Relaxed crystal structures

Ta35MoN18 (Cm), relaxed in r2SCAN:
{"group": "Cm", "cell": {"a": 15.85, "b": 9.158, "c": 9.86, "beta": 90.06}, "sites": [["Mo", "2a", 0.1073, 0, 0.127], ["Ta", "2a", 0.4439, 0, 0.1244], ["Ta", "2a", 0.7769, 0, 0.1228], ["Ta", "2a", 0.1115, 0, 0.6222], ["Ta", "2a", 0.4448, 0, 0.6228], ["Ta", "2a", 0.7779, 0, 0.6241], ["Ta", "2a", 0.222, 0, 0.376], ["Ta", "2a", 0.5554, 0, 0.3778], ["Ta", "2a", 0.8888, 0, 0.3766], ["Ta", "2a", 0.2225, 0, 0.8751], ["Ta", "2a", 0.5558, 0, 0.876], ["Ta", "2a", 0.8888, 0, 0.877], ["Ta", "4b", 0.1109, 0.3308, 0.1215], ["Ta", "4b", 0.4446, 0.3351, 0.124], ["Ta", "4b", 0.7761, 0.3338, 0.1239], ["Ta", "4b", 0.1115, 0.3335, 0.625], ["Ta", "4b", 0.4449, 0.3333, 0.6235], ["Ta", "4b", 0.7783, 0.3333, 0.6229], ["Ta", "4b", 0.2223, 0.3339, 0.3778], ["Ta", "4b", 0.5553, 0.3337, 0.3759], ["Ta", "4b", 0.8885, 0.334, 0.3754], ["Ta", "4b", 0.2225, 0.3338, 0.8761], ["Ta", "4b", 0.5566, 0.3343, 0.8785], ["Ta", "4b", 0.889, 0.3335, 0.878], ["N", "2a", 0.0006, 0, 0.0012], ["N", "2a", 0.3323, 0, 0.002], ["N", "2a", 0.6662, 0, 0], ["N", "2a", -0.0003, 0, 0.4999], ["N", "2a", 0.3333, 0, 0.4993], ["N", "2a", 0.6666, 0, 0.5014], ["N", "4b", 0.0005, 0.3329, 0.2494], ["N", "4b", 0.3327, 0.3333, 0.2492], ["N", "4b", 0.6657, 0.3325, 0.2503], ["N", "4b", -0.0002, 0.3327, 0.7509], ["N", "4b", 0.3339, 0.3331, 0.7502], ["N", "4b", 0.6669, 0.3337, 0.7496]]}

Ta35WN18 (Cm), relaxed in r2SCAN:
{"group": "Cm", "cell": {"a": 15.854, "b": 9.155, "c": 9.86, "beta": 90.07}, "sites": [["W", "2a", 0.1077, 0, 0.126], ["Ta", "2a", 0.4438, 0, 0.1241], ["Ta", "2a", 0.7768, 0, 0.1229], ["Ta", "2a", 0.1115, 0, 0.6219], ["Ta", "2a", 0.4448, 0, 0.6227], ["Ta", "2a", 0.778, 0, 0.6234], ["Ta", "2a", 0.2219, 0, 0.3768], ["Ta", "2a", 0.5553, 0, 0.3775], ["Ta", "2a", 0.8883, 0, 0.3768], ["Ta", "2a", 0.2223, 0, 0.8758], ["Ta", "2a", 0.556, 0, 0.8757], ["Ta", "2a", 0.8893, 0, 0.8769], ["Ta", "4b", 0.1107, 0.3311, 0.1212], ["Ta", "4b", 0.4444, 0.3348, 0.124], ["Ta", "4b", 0.7763, 0.3341, 0.1234], ["Ta", "4b", 0.1115, 0.3335, 0.6245], ["Ta", "4b", 0.4449, 0.3333, 0.6233], ["Ta", "4b", 0.7783, 0.3334, 0.6233], ["Ta", "4b", 0.2218, 0.3336, 0.3769], ["Ta", "4b", 0.5549, 0.3343, 0.3751], ["Ta", "4b", 0.8884, 0.3339, 0.3755], ["Ta", "4b", 0.2227, 0.3341, 0.8759], ["Ta", "4b", 0.5567, 0.3339, 0.8781], ["Ta", "4b", 0.8891, 0.3335, 0.8776], ["N", "2a", 0.001, 0, 0.0016], ["N", "2a", 0.3325, 0, 0.0012], ["N", "2a", 0.6663, 0, -0.0002], ["N", "2a", -0.0004, 0, 0.4995], ["N", "2a", 0.3333, 0, 0.4994], ["N", "2a", 0.6666, 0, 0.5007], ["N", "4b", 0.0003, 0.3333, 0.2494], ["N", "4b", 0.3325, 0.3332, 0.2491], ["N", "4b", 0.6656, 0.334, 0.2494], ["N", "4b", -0.0001, 0.3328, 0.7506], ["N", "4b", 0.334, 0.3333, 0.75], ["N", "4b", 0.6669, 0.3338, 0.7496]]}

Ta35WN18 (Cm), relaxed in PBEsol:
{"group": "Cm", "cell": {"a": 15.777, "b": 9.112, "c": 9.818, "beta": 90.07}, "sites": [["W", "2a", 0.1084, 0, 0.1258], ["Ta", "2a", 0.444, 0, 0.1241], ["Ta", "2a", 0.7771, 0, 0.1231], ["Ta", "2a", 0.1113, 0, 0.6227], ["Ta", "2a", 0.4446, 0, 0.6234], ["Ta", "2a", 0.7778, 0, 0.6237], ["Ta", "2a", 0.222, 0, 0.3765], ["Ta", "2a", 0.5555, 0, 0.3768], ["Ta", "2a", 0.8884, 0, 0.3764], ["Ta", "2a", 0.222, 0, 0.876], ["Ta", "2a", 0.556, 0, 0.8757], ["Ta", "2a", 0.8893, 0, 0.8768], ["Ta", "4b", 0.1109, 0.3314, 0.1218], ["Ta", "4b", 0.4447, 0.3348, 0.1244], ["Ta", "4b", 0.7766, 0.3343, 0.1238], ["Ta", "4b", 0.1114, 0.3335, 0.6245], ["Ta", "4b", 0.4448, 0.3334, 0.6236], ["Ta", "4b", 0.7782, 0.3334, 0.6236], ["Ta", "4b", 0.2219, 0.3336, 0.3765], ["Ta", "4b", 0.555, 0.3344, 0.3751], ["Ta", "4b", 0.8885, 0.3339, 0.3755], ["Ta", "4b", 0.2225, 0.3342, 0.8756], ["Ta", "4b", 0.5564, 0.3338, 0.8778], ["Ta", "4b", 0.8889, 0.3335, 0.877], ["N", "2a", 0.0011, 0, 0.0017], ["N", "2a", 0.3327, 0, 0.0009], ["N", "2a", 0.6664, 0, 0], ["N", "2a", -0.0004, 0, 0.4997], ["N", "2a", 0.3333, 0, 0.4997], ["N", "2a", 0.6666, 0, 0.5005], ["N", "4b", 0.0003, 0.3333, 0.2495], ["N", "4b", 0.3328, 0.3331, 0.2492], ["N", "4b", 0.6657, 0.3343, 0.2493], ["N", "4b", 0, 0.3328, 0.7506], ["N", "4b", 0.3339, 0.3334, 0.75], ["N", "4b", 0.6668, 0.3336, 0.7497]]}

MnTa35N18 (Cm), relaxed in r2SCAN:
{"group": "Cm", "cell": {"a": 15.844, "b": 9.176, "c": 9.842, "beta": 90.06}, "sites": [["Mn", "2a", 0.1142, 0, 0.1187], ["Ta", "2a", 0.4445, 0, 0.1232], ["Ta", "2a", 0.7783, 0, 0.123], ["Ta", "2a", 0.1109, 0, 0.6243], ["Ta", "2a", 0.4438, 0, 0.6242], ["Ta", "2a", 0.7772, 0, 0.6249], ["Ta", "2a", 0.2233, 0, 0.3716], ["Ta", "2a", 0.5556, 0, 0.3762], ["Ta", "2a", 0.8907, 0, 0.3756], ["Ta", "2a", 0.2235, 0, 0.874], ["Ta", "2a", 0.5556, 0, 0.8767], ["Ta", "2a", 0.8873, 0, 0.8763], ["Ta", "4b", 0.1116, 0.3322, 0.1239], ["Ta", "4b", 0.4457, 0.3349, 0.1229], ["Ta", "4b", 0.7767, 0.333, 0.1247], ["Ta", "4b", 0.1109, 0.3336, 0.6241], ["Ta", "4b", 0.4444, 0.3332, 0.6231], ["Ta", "4b", 0.7773, 0.3331, 0.6215], ["Ta", "4b", 0.2238, 0.3348, 0.3786], ["Ta", "4b", 0.5581, 0.3334, 0.3771], ["Ta", "4b", 0.8896, 0.3334, 0.3764], ["Ta", "4b", 0.2218, 0.3327, 0.8771], ["Ta", "4b", 0.5561, 0.3348, 0.88], ["Ta", "4b", 0.8888, 0.3328, 0.8773], ["N", "2a", -0.0013, 0, -0.0016], ["N", "2a", 0.3329, 0, 0.0013], ["N", "2a", 0.6664, 0, 0.0004], ["N", "2a", 0.0008, 0, 0.5006], ["N", "2a", 0.3333, 0, 0.4991], ["N", "2a", 0.6665, 0, 0.5009], ["N", "4b", 0.0002, 0.3324, 0.2497], ["N", "4b", 0.3343, 0.3336, 0.2499], ["N", "4b", 0.6668, 0.3306, 0.2509], ["N", "4b", -0.0001, 0.3318, 0.7509], ["N", "4b", 0.3331, 0.3323, 0.7497], ["N", "4b", 0.6667, 0.3328, 0.7498]]}

FeTa35N18 (Cm), relaxed in r2SCAN:
{"group": "Cm", "cell": {"a": 15.834, "b": 9.165, "c": 9.846, "beta": 90.07}, "sites": [["Fe", "2a", 0.1142, 0, 0.1172], ["Ta", "2a", 0.4443, 0, 0.1233], ["Ta", "2a", 0.7785, 0, 0.1224], ["Ta", "2a", 0.1111, 0, 0.6241], ["Ta", "2a", 0.4439, 0, 0.6242], ["Ta", "2a", 0.7774, 0, 0.6246], ["Ta", "2a", 0.2231, 0, 0.3717], ["Ta", "2a", 0.5559, 0, 0.3759], ["Ta", "2a", 0.8907, 0, 0.3755], ["Ta", "2a", 0.2232, 0, 0.8743], ["Ta", "2a", 0.5556, 0, 0.8768], ["Ta", "2a", 0.8874, 0, 0.8765], ["Ta", "4b", 0.1117, 0.3311, 0.1233], ["Ta", "4b", 0.4461, 0.3354, 0.123], ["Ta", "4b", 0.7762, 0.3332, 0.125], ["Ta", "4b", 0.1108, 0.3334, 0.6239], ["Ta", "4b", 0.4445, 0.3332, 0.6231], ["Ta", "4b", 0.7774, 0.3331, 0.6215], ["Ta", "4b", 0.2238, 0.3346, 0.3783], ["Ta", "4b", 0.558, 0.3337, 0.3767], ["Ta", "4b", 0.8897, 0.3333, 0.3763], ["Ta", "4b", 0.2219, 0.333, 0.8767], ["Ta", "4b", 0.5564, 0.3351, 0.8803], ["Ta", "4b", 0.8888, 0.3326, 0.8777], ["N", "2a", -0.001, 0, -0.0015], ["N", "2a", 0.3324, 0, 0.0019], ["N", "2a", 0.6664, 0, 0.0006], ["N", "2a", 0.0007, 0, 0.5005], ["N", "2a", 0.3333, 0, 0.4989], ["N", "2a", 0.6665, 0, 0.5008], ["N", "4b", 0.0004, 0.3323, 0.2494], ["N", "4b", 0.3343, 0.3335, 0.2494], ["N", "4b", 0.6665, 0.3317, 0.2504], ["N", "4b", -0.0001, 0.3318, 0.7512], ["N", "4b", 0.3332, 0.3324, 0.7496], ["N", "4b", 0.6667, 0.3329, 0.7498]]}

Ta35WN18 (P1), relaxed in r2SCAN:
{"group": "P1", "cell": {"a": 9.152, "b": 9.147, "c": 9.877, "alpha": 90, "beta": 89.98, "gamma": 120.05}, "sites": [["W", "1a", 0.2237, 0.1114, 0.126], ["Ta", "1a", 0.2242, 0.4465, 0.1231], ["Ta", "1a", 0.2255, 0.784, 0.1238], ["Ta", "1a", 0.5504, 0.1092, 0.1286], ["Ta", "1a", 0.5539, 0.4443, 0.1231], ["Ta", "1a", 0.5582, 0.7798, 0.1211], ["Ta", "1a", 0.8931, 0.1099, 0.1258], ["Ta", "1a", 0.8868, 0.4431, 0.1245], ["Ta", "1a", 0.8911, 0.7791, 0.1232], ["Ta", "1a", 0.2244, 0.1111, 0.6255], ["Ta", "1a", 0.221, 0.4459, 0.6248], ["Ta", "1a", 0.2222, 0.7796, 0.6265], ["Ta", "1a", 0.554, 0.1098, 0.6252], ["Ta", "1a", 0.5541, 0.4439, 0.6204], ["Ta", "1a", 0.557, 0.7789, 0.6215], ["Ta", "1a", 0.8919, 0.1126, 0.6237], ["Ta", "1a", 0.8875, 0.4419, 0.6239], ["Ta", "1a", 0.8893, 0.7765, 0.6209], ["Ta", "1a", 0.1128, 0.2237, 0.3768], ["Ta", "1a", 0.1096, 0.5558, 0.3775], ["Ta", "1a", 0.1125, 0.8886, 0.3684], ["Ta", "1a", 0.4421, 0.2222, 0.3691], ["Ta", "1a", 0.4444, 0.5602, 0.3756], ["Ta", "1a", 0.4481, 0.8903, 0.3715], ["Ta", "1a", 0.7785, 0.2208, 0.3773], ["Ta", "1a", 0.7738, 0.551, 0.3746], ["Ta", "1a", 0.7821, 0.8882, 0.3753], ["Ta", "1a", 0.1119, 0.2222, 0.8792], ["Ta", "1a", 0.111, 0.5558, 0.8785], ["Ta", "1a", 0.1101, 0.8883, 0.8799], ["Ta", "1a", 0.4422, 0.222, 0.8811], ["Ta", "1a", 0.4445, 0.5557, 0.8745], ["Ta", "1a", 0.4455, 0.8872, 0.8769], ["Ta", "1a", 0.7764, 0.2207, 0.8797], ["Ta", "1a", 0.7774, 0.5554, 0.8764], ["Ta", "1a", 0.7776, 0.8887, 0.8766], ["N", "1a", 0.0029, 0.0007, 0.0021], ["N", "1a", 0.6639, 0.3319, 0.0021], ["N", "1a", 0.3342, 0.6676, 0.0002], ["N", "1a", 0.0059, 0.0013, 0.4995], ["N", "1a", 0.6631, 0.3281, 0.4991], ["N", "1a", 0.3317, 0.6701, 0.5007], ["N", "1a", 0.0015, 0.3341, 0.25], ["N", "1a", -0.0027, 0.6642, 0.2487], ["N", "1a", 0.6666, 0.6668, 0.2483], ["N", "1a", 0.671, -0.0008, 0.2491], ["N", "1a", 0.3328, 0.3362, 0.2487], ["N", "1a", 0.3331, -0.0004, 0.4908], ["N", "1a", -0.001, 0.3327, 0.753], ["N", "1a", -0.0002, 0.6654, 0.7502], ["N", "1a", 0.6674, 0.6668, 0.7481], ["N", "1a", 0.6688, 0.002, 0.7495], ["N", "1a", 0.3323, 0.3323, 0.7499], ["N", "1a", 0.3337, 0.0009, 0.759]]}
